Relaxed structures from a DFT study of the reaction H2* + F* → HF* + H* on Mo(110) precovered with 10.7 F per nm²

They can include metastable forms and reference structures, such as a clean host or a free molecule. Learned potentials proposed many of the starting structures, and made any amorphous part.

A slab (F12Mo64), relaxed in rev-vdW-DF2 with the first 32 atoms held:
76
Lattice="10.9074 0 0 -3.6358 10.2836 0 0 0 22.5" pbc="T T F"
Mo 0 0 6
Mo 2.727 0 6
Mo 5.454 0 6
Mo 8.181 0 6
Mo -0.909 2.571 6
Mo 1.818 2.571 6
Mo 4.545 2.571 6
Mo 7.272 2.571 6
Mo -1.818 5.142 6
Mo 0.909 5.142 6
Mo 3.636 5.142 6
Mo 6.363 5.142 6
Mo -2.727 7.713 6
Mo 0 7.713 6
Mo 2.727 7.713 6
Mo 5.454 7.713 6
Mo 0.909 1.285 8.226
Mo 3.636 1.285 8.226
Mo 6.363 1.285 8.226
Mo 9.089 1.285 8.226
Mo 0 3.856 8.226
Mo 2.727 3.856 8.226
Mo 5.454 3.856 8.226
Mo 8.181 3.856 8.226
Mo -0.909 6.427 8.226
Mo 1.818 6.427 8.226
Mo 4.545 6.427 8.226
Mo 7.272 6.427 8.226
Mo -1.818 8.998 8.226
Mo 0.909 8.998 8.226
Mo 3.636 8.998 8.226
Mo 6.363 8.998 8.226
Mo 7.3 2.549 10.433
Mo 1.836 2.554 10.43
Mo 0.024 7.711 10.443
Mo 2.741 7.712 10.425
Mo 5.484 7.702 10.434
Mo 2.728 0.006 10.493
Mo 5.448 0 10.485
Mo 8.193 0.003 10.471
Mo 10.897 0.014 10.469
Mo -0.889 2.561 10.494
Mo 4.574 2.568 10.471
Mo -1.811 5.143 10.492
Mo 0.919 5.141 10.476
Mo 3.648 5.132 10.496
Mo 6.367 5.136 10.474
Mo 8.181 7.702 10.461
Mo -1.781 8.939 12.489
Mo 3.711 8.856 12.543
Mo 0.24 3.738 12.644
Mo 2.757 3.791 12.615
Mo 8.193 3.845 12.605
Mo 1.81 6.445 12.643
Mo 4.487 6.434 12.621
Mo 9.019 1.162 12.697
Mo 0.948 1.307 12.72
Mo 3.563 1.255 12.693
Mo 6.391 1.287 12.692
Mo 5.673 3.683 12.655
Mo -0.947 6.413 12.665
Mo 7.306 6.487 12.711
Mo 1.068 8.858 12.656
Mo 6.397 8.957 12.672
F 9.5 3.006 14.036
F 5.736 5.46 14.031
F 4.906 0.337 14.07
F 10.396 0.396 14.119
F 4.074 3.068 14.116
F 0.34 5.52 14.091
F 3.052 5.55 14.093
F 8.533 5.519 14.138
F -0.548 8.283 14.116
F 2.22 0.91 14.315
F 7.64 0.9 14.313
F 6.994 7.832 14.33
